Relaxed structures from a DFT study of a C dangling bond (backed by three Si) near the interface of SiO2 on the polar faces of 4H-SiC (model 3)

They can include metastable forms and reference structures, such as a clean host or a free molecule. Learned potentials proposed many of the starting structures, and made any amorphous part.

A periodic cell (C182H15O124Si238, charge +1), relaxed in HSE06:
559
Lattice="10.6704 11.089 0 -11.524 11.089 0 -0.2774 0.1456 26.3739" pbc="T T T"
C 4.111 4.492 0.621
C 3.277 7.471 0.588
C 3.698 15.591 0.6
C 2.844 18.585 0.592
C -0.974 3.009 0.739
C 5.507 9.634 0.688
C -5.59 9.659 0.685
C -0.389 11.143 0.747
C -3.486 11.883 0.665
C 7.6 11.872 0.685
C 4.601 12.613 0.702
C 1.531 13.273 0.748
C -1.392 14.107 0.734
C -4.397 14.858 0.694
C 6.712 14.855 0.674
C 0.728 16.313 0.748
C 0.032 0.054 0.76
C 1.943 2.177 0.754
C 1.148 5.219 0.755
C -1.803 5.966 0.803
C -4.782 6.718 0.758
C 6.306 6.703 0.777
C 0.333 8.171 0.796
C -2.584 8.975 0.821
C 8.511 8.978 0.816
C -8.7 10.417 0.836
C 2.411 10.409 0.827
C -2.229 17.062 0.789
C -0.097 19.264 0.798
C -6.493 12.625 1.067
Si 3.288 13.843 1.234
Si 0.71 3.503 1.349
Si -2.253 4.243 1.329
Si 2.854 5.746 1.277
Si -6.088 7.937 1.299
Si 5.007 7.936 1.314
Si -6.926 10.823 1.313
Si 4.187 10.882 1.281
Si -1.737 12.357 1.279
Si 9.334 12.352 1.287
Si -4.711 13.139 1.339
Si 6.308 13.117 1.312
Si -7.864 13.886 1.261
Si 0.305 14.59 1.344
Si -2.667 15.341 1.326
Si -5.684 16.074 1.325
Si 5.423 16.072 1.299
Si 2.44 16.831 1.266
Si -0.11 6.458 1.377
Si -3.068 7.203 1.359
Si 2.03 8.656 1.369
Si -0.866 9.446 1.412
Si -3.915 10.184 1.368
Si 7.172 10.177 1.375
Si -0.532 17.546 1.372
Si -3.499 18.294 1.353
Si 1.594 19.742 1.383
Si -1.302 20.533 1.417
Si -9.913 11.632 1.635
Si 1.202 11.633 1.621
C 0.742 3.497 3.236
C -2.245 4.235 3.22
C 2.881 5.73 3.184
C -3.082 7.215 3.238
C -6.088 7.942 3.195
C 5.006 7.938 3.206
C -3.929 10.164 3.238
C 7.165 10.159 3.244
C -6.931 10.89 3.232
C 4.168 10.886 3.196
C -1.791 12.365 3.199
C 9.3 12.363 3.206
C -4.801 13.108 3.233
C 6.299 13.111 3.2
C -7.797 13.84 3.198
C 3.295 13.852 3.161
C 0.321 14.589 3.232
C -2.669 15.329 3.217
C -5.67 16.067 3.206
C 5.433 16.07 3.19
C 2.458 16.821 3.176
C -3.509 18.304 3.235
C -0.099 6.46 3.257
C 2.041 8.665 3.257
C -0.919 9.427 3.286
C -0.526 17.549 3.253
C 1.609 19.755 3.264
C -1.349 20.514 3.289
C -9.913 11.631 3.42
C 1.189 11.632 3.41
Si 2.439 4.016 3.84
Si -3.523 5.473 3.841
Si 4.579 6.219 3.843
Si 5.872 11.386 3.847
Si -3.06 13.605 3.847
Si 8.008 13.598 3.841
Si 5.009 14.345 3.817
Si -6.085 14.355 3.842
Si 2.034 15.091 3.828
Si -3.948 16.567 3.844
Si 4.157 17.3 3.83
Si 0.302 1.793 3.916
Si -0.539 4.739 3.867
Si 1.606 6.949 3.876
Si -1.372 7.697 3.884
Si -4.373 8.429 3.851
Si 6.72 8.431 3.854
Si -7.361 9.145 3.872
Si 3.741 9.17 3.864
Si 0.77 9.886 3.946
Si -2.212 10.651 3.876
Si 8.875 10.651 3.879
Si -5.214 11.376 3.865
Si -8.194 12.13 3.91
Si 2.92 12.138 3.884
Si -0.109 12.883 3.908
Si -0.955 15.827 3.864
Si 1.182 18.029 3.873
Si -1.8 18.785 3.885
Si 0.335 20.971 3.954
C 2.462 3.999 5.735
C -3.52 5.475 5.733
C 4.586 6.216 5.732
C -4.376 8.428 5.74
C 6.72 8.427 5.743
C -5.222 11.381 5.747
C 5.874 11.382 5.738
C -3.086 13.601 5.736
C 8.009 13.6 5.735
C -6.082 14.344 5.728
C 5.015 14.345 5.715
C 2.036 15.09 5.729
C -3.947 16.564 5.734
C 4.16 17.306 5.724
C 0.319 1.787 5.789
C -0.525 4.739 5.755
C 1.611 6.952 5.764
C -1.377 7.696 5.769
C -7.358 9.172 5.759
C 3.739 9.173 5.755
C 0.763 9.901 5.816
C -2.227 10.647 5.763
C 8.868 10.646 5.766
C -8.196 12.133 5.782
C 2.903 12.135 5.768
C -0.105 12.876 5.784
C -0.951 15.829 5.753
C 1.184 18.04 5.761
C -1.805 18.784 5.77
C 0.333 20.989 5.821
Si 6.295 13.11 6.348
Si 5.439 16.071 6.348
Si 0.753 3.513 6.39
Si -2.235 4.242 6.358
Si 2.888 5.725 6.38
Si -0.095 6.465 6.391
Si -3.088 7.198 6.367
Si -6.08 7.931 6.372
Si 5.014 7.938 6.374
Si 2.042 8.67 6.412
Si -0.95 9.414 6.413
Si -3.936 10.144 6.375
Si 7.155 10.148 6.372
Si -6.925 10.89 6.391
Si 4.172 10.894 6.383
Si -9.919 11.64 6.413
Si 1.187 11.642 6.404
Si -1.806 12.37 6.385
Si 9.283 12.372 6.387
Si -4.798 13.11 6.356
Si -7.784 13.863 6.378
Si 3.316 13.863 6.367
Si 0.334 14.603 6.385
Si -2.658 15.336 6.359
Si -5.657 16.077 6.356
Si 2.462 16.809 6.374
Si -0.522 17.554 6.39
Si -3.516 18.291 6.37
Si 1.611 19.755 6.414
Si -1.383 20.503 6.417
C -2.224 4.247 8.235
C -3.082 7.202 8.246
C -4.802 13.106 8.23
C 6.294 13.106 8.227
C 3.308 13.861 8.245
C -2.651 15.336 8.235
C -5.661 16.074 8.235
C 5.436 16.073 8.23
C -3.509 18.291 8.249
C 0.763 3.513 8.273
C 2.883 5.723 8.264
C -0.088 6.475 8.276
C -6.086 7.932 8.255
C 5.01 7.933 8.258
C 2.037 8.675 8.297
C -0.95 9.419 8.299
C -3.938 10.139 8.255
C 7.157 10.139 8.255
C -6.933 10.89 8.264
C 4.164 10.891 8.261
C -9.919 11.642 8.299
C 1.18 11.643 8.294
C -1.806 12.368 8.255
C 9.29 12.368 8.257
C -7.79 13.861 8.251
C 0.337 14.602 8.27
C 2.457 16.813 8.261
C -0.515 17.564 8.275
C 1.61 19.763 8.297
C -1.378 20.508 8.302
Si -3.94 3.751 8.831
Si -4.366 14.842 8.834
Si 2.041 2.282 8.921
Si -0.951 3.002 8.873
Si 4.153 4.489 8.889
Si 1.181 5.239 8.913
Si -1.796 5.978 8.878
Si -4.787 6.71 8.864
Si 6.31 6.713 8.867
Si 3.308 7.439 8.923
Si 0.332 8.196 8.946
Si -2.65 8.913 8.919
Si -5.65 9.655 8.883
Si 5.446 9.657 8.884
Si -8.64 10.4 8.918
Si 2.46 10.402 8.917
Si -0.531 11.146 8.93
Si 10.561 11.145 8.933
Si -3.512 11.869 8.86
Si 7.581 11.87 8.86
Si -6.519 12.624 8.872
Si 4.577 12.625 8.869
Si 1.616 13.371 8.917
Si -1.374 14.092 8.872
Si 3.727 15.576 8.884
Si 0.756 16.328 8.911
Si -2.222 17.069 8.879
Si 2.881 18.525 8.921
Si -0.097 19.284 8.947
Si -3.08 20.004 8.921
C -0.948 2.992 10.748
C -3.935 3.754 10.69
C -4.778 6.715 10.736
C -3.519 11.857 10.727
C 7.576 11.857 10.728
C -6.53 12.624 10.749
C 4.567 12.624 10.748
C -1.374 14.081 10.747
C -4.361 14.844 10.692
C -5.205 17.804 10.739
C -0.115 0.066 10.837
C 4.145 4.49 10.776
C 1.177 5.243 10.808
C -1.777 5.984 10.758
C 3.299 7.433 10.828
C -2.64 8.904 10.827
C -5.654 9.649 10.762
C 5.443 9.649 10.765
C -8.643 10.406 10.806
C 2.456 10.407 10.808
C -0.54 11.155 10.836
C -9.478 13.379 10.823
C 1.619 13.379 10.822
C 3.718 15.578 10.773
C 0.75 16.332 10.805
C -2.204 17.073 10.759
C 2.872 18.522 10.825
C -3.068 19.993 10.829
C 0.338 8.211 10.862
C -0.09 19.299 10.861
Si -2.216 4.247 11.301
Si -5.223 4.985 11.295
Si -4.801 13.11 11.273
Si 6.295 13.11 11.274
Si -2.642 15.336 11.303
Si -5.65 16.075 11.298
Si 0.738 3.518 11.407
Si -3.073 7.158 11.429
Si -6.073 7.918 11.382
Si 5.023 7.919 11.386
Si -3.941 10.137 11.379
Si 7.154 10.138 11.382
Si -6.926 10.891 11.384
Si 4.173 10.893 11.388
Si -9.918 11.65 11.435
Si 1.18 11.651 11.434
Si -1.857 12.383 11.422
Si 9.239 12.383 11.423
Si 0.313 14.607 11.406
Si -3.5 18.247 11.431
Si 2.871 5.704 11.474
Si -0.086 6.48 11.46
Si -9.047 8.698 11.489
Si 2.051 8.699 11.491
Si -0.947 9.439 11.511
Si -7.763 13.869 11.466
Si 3.335 13.869 11.464
Si 2.445 16.792 11.47
Si -0.512 17.568 11.46
Si -1.375 20.528 11.512
C -2.188 4.26 13.12
C -5.241 4.992 13.106
C -4.808 13.089 13.079
C 6.289 13.09 13.08
C -2.614 15.349 13.122
C -5.668 16.081 13.109
C -3.956 10.113 13.248
C 0.709 3.526 13.283
C -6.068 7.885 13.251
C 5.029 7.884 13.256
C 7.142 10.113 13.253
C -6.907 10.887 13.263
C 4.194 10.889 13.27
C -9.917 11.685 13.313
C 1.18 11.686 13.314
C -1.914 12.397 13.343
C 9.183 12.396 13.345
C 0.282 14.616 13.283
C 2.864 5.682 13.429
C -0.061 6.495 13.376
C -3.069 7.11 13.35
C -9.014 8.729 13.42
C 2.083 8.729 13.423
C -7.727 13.877 13.44
C 3.37 13.877 13.441
C 2.437 16.772 13.424
C -0.488 17.583 13.376
C -3.495 18.198 13.352
C -0.943 9.467 13.468
C -1.367 20.555 13.469
Si 0.238 1.803 13.832
Si -2.816 2.662 13.844
Si -4.355 8.355 13.828
Si 6.742 8.354 13.831
Si -5.2 11.425 13.755
Si 5.902 11.428 13.766
Si -0.188 12.894 13.832
Si -3.242 13.749 13.844
Si 4.206 17.233 13.847
Si -0.584 4.768 13.88
Si -3.561 5.269 13.863
Si 4.633 6.142 13.854
Si -8.163 12.119 13.908
Si 2.935 12.119 13.911
Si -5.874 14.395 13.873
Si 5.223 14.396 13.873
Si -1.011 15.857 13.884
Si -3.988 16.357 13.865
Si 2.388 3.919 14.032
Si 1.651 7.004 14.032
Si -1.383 7.69 14.004
Si -7.239 9.165 13.952
Si 3.859 9.166 13.956
Si -2.321 10.668 13.986
Si 8.779 10.666 13.989
Si 1.963 15.009 14.029
Si 1.224 18.093 14.027
Si -1.809 18.778 14.005
Si -10.288 10.001 14.06
Si 0.807 10.002 14.059
C -3.935 3.737 15.084
C -4.361 14.823 15.085
O 0.089 1.877 15.442
O -5.084 11.642 15.368
O 6.038 11.655 15.38
O -0.34 12.973 15.442
O -0.892 4.841 15.508
O -6.245 5.944 15.456
O 4.855 5.933 15.463
H -1.404 7.661 15.485
O 6.712 8.249 15.454
O -4.385 8.253 15.451
O -8.102 11.938 15.529
O 2.994 11.933 15.532
O -1.318 15.933 15.516
H -1.829 18.749 15.486
O -6.861 9.141 15.58
O 4.238 9.144 15.584
O -2.644 10.688 15.618
O 8.464 10.677 15.621
O 2.048 3.642 15.66
O 1.771 7.207 15.668
O -10.081 10.255 15.703
O 1.008 10.257 15.702
O 1.624 14.733 15.658
O 1.342 18.299 15.662
H -3.932 3.732 16.169
H -4.358 14.816 16.169
Si -3.996 11.104 16.432
Si 7.119 11.099 16.444
Si 1.011 2.658 16.507
Si -5.54 8.741 16.474
Si 5.559 8.74 16.477
Si 0.587 13.75 16.505
Si -9.127 11.268 16.584
Si 1.964 11.267 16.584
Si -0.585 4.894 17.093
Si 4.712 6.043 17.059
Si -1.005 15.985 17.101
Si 4.281 17.137 17.05
Si 1.863 6.766 17.223
Si 1.437 17.863 17.217
O -4.794 9.947 17.258
O 6.306 9.946 17.26
O -9.821 12.547 17.321
O 1.274 12.55 17.319
O -3.645 12.302 17.434
O 0.002 3.441 17.497
O 0.589 5.881 17.49
O 3.178 5.886 17.478
O -5.874 7.527 17.486
O 5.222 7.526 17.487
O 7.503 12.27 17.468
O -0.413 14.534 17.503
O 0.163 16.981 17.491
O 2.749 16.979 17.471
O -8.375 10.546 17.804
O 2.7 10.543 17.812
O -6.018 15.942 17.786
O 5.067 15.936 17.764
O -1.772 5.504 18.018
O -2.181 16.577 18.048
O 1.823 7.854 18.419
O 1.407 18.953 18.411
Si -3.932 12.747 18.936
Si 7.179 12.754 18.952
O -4.476 14.265 19.011
O 6.591 14.255 18.972
Si -5.785 15.197 19.197
Si 5.285 15.181 19.171
Si -1.476 6.278 19.439
O -0.59 7.652 19.431
Si -8.501 10.54 19.416
Si 2.56 10.547 19.424
O -0.998 18.748 19.427
Si -1.9 17.386 19.453
O -7.044 14.281 19.641
O 4.027 14.261 19.606
Si 0.909 8.22 19.718
O -5.015 11.777 19.665
O 6.116 11.767 19.685
O -2.53 12.624 19.735
Si 0.499 19.32 19.713
O -9.922 9.839 19.834
O 1.146 9.83 19.838
O 8.563 12.731 19.792
O -7.25 9.621 19.909
O 3.815 9.644 19.924
O -2.925 6.682 20.008
O -3.357 17.837 19.96
O -8.439 12.034 20.054
O 2.608 12.043 20.06
O -5.123 5.214 20.299
O -5.514 16.327 20.316
O -0.686 5.182 20.35
O -1.162 16.319 20.436
O -5.218 7.859 20.537
O 5.86 7.894 20.478
Si 3.405 13.28 20.745
Si -4.75 17.683 20.745
Si -4.33 6.532 20.777
Si -7.669 13.277 20.758
Si -6.311 8.944 21.036
Si 4.767 8.953 21.028
O 1.367 7.623 21.169
O 0.948 18.726 21.165
Si -5.244 11.701 21.276
Si 5.847 11.701 21.291
Si -2.442 12.696 21.338
Si 8.606 12.822 21.397
O 4.586 12.637 21.649
O -5.502 10.172 21.737
O 5.577 10.171 21.746
O -6.489 12.643 21.671
O 2.494 14.166 21.74
O -1.713 3.232 21.842
Si -0.748 4.523 21.818
O -8.604 14.134 21.754
O -1.972 14.157 21.761
Si -1.172 15.541 21.846
O -3.911 12.33 21.946
O 3.819 8.13 22.036
O -1.428 11.612 21.963
O 9.685 11.806 22.029
O 7.16 12.35 21.982
O 2.8 5.69 22.089
O -7.282 8.17 22.059
O 2.395 16.818 22.101
Si 2.481 7.269 22.287
O -4.399 17.529 22.32
Si 2.052 18.391 22.297
O 0.687 4.146 22.429
O -4.001 6.304 22.353
O 0.286 15.292 22.462
Si 2.286 4.249 22.612
Si 1.889 15.372 22.619
O -1.43 5.621 22.773
O -1.992 16.431 22.892
O -2.241 9.5 23.279
O 8.726 9.695 23.281
Si -2.857 5.935 23.419
Si -1.587 10.974 23.425
Si -3.322 17.107 23.431
Si 9.485 11.112 23.462
O 2.052 7.562 23.863
O 1.594 18.712 23.86
O -11.238 11.058 24.13
O -0.131 11.064 24.114
O 2.675 4.18 24.204
O 2.312 15.295 24.199
O -2.772 18.397 24.217
O -3.243 4.761 24.435
O -2.598 7.192 24.378
Si -3.037 8.712 24.442
O -2.566 11.775 24.421
Si -3.427 19.831 24.424
O -4.644 8.778 24.499
O 8.596 11.975 24.493
O 6.499 8.561 24.575
O 4.887 15.31 24.604
O -3.997 16.199 24.562
O 4.004 9.05 24.693
O -7.154 9.152 24.71
O 6.002 11.032 24.674
O -5.264 11.252 24.739
O 6.575 13.455 24.699
O -4.186 13.615 24.671
O -6.317 15.03 24.685
O 4.107 6.342 24.775
O 3.65 17.53 24.773
Si 3.201 7.681 25.049
Si 3.893 4.766 25.113
Si -7.934 7.759 25.052
Si 3.503 15.943 25.105
Si 5.418 9.621 25.212
Si -5.745 9.76 25.193
Si -3.941 12.117 25.176
Si 7.148 12.061 25.209
Si 6.337 14.945 25.19
Si -4.794 14.982 25.216
Si -10.715 11.49 25.579
Si 0.398 11.494 25.565
O 1.359 1.971 25.736
O 0.935 13.063 25.724
O -2.516 9.365 25.816
O 8.576 9.408 25.81
O -9.363 10.56 25.809
O 1.744 10.56 25.794
H -1.217 3.18 26.016
H 0.817 5.359 26.031
H -5.038 6.869 26.037
H 4.336 12.741 25.978
H -1.633 14.277 26.01
H 0.395 16.449 26.025
H -2.054 6.13 26.087
H 6.051 6.841 26.057
H 0.051 8.327 26.073
H -2.474 17.23 26.073
H -0.375 19.422 26.075
